Relaxed crystal structures

Ga2GeTe (I-42d), relaxed in rev-vdW-DF2:
{"group": "I-42d", "cell": {"a": 6.009, "c": 12.042}, "sites": [["Ga", "8d", 0.2057, 0.25, 0.125], ["Ge", "4a", 0, 0, 0], ["Te", "4b", 0, 0, 0.5]]}
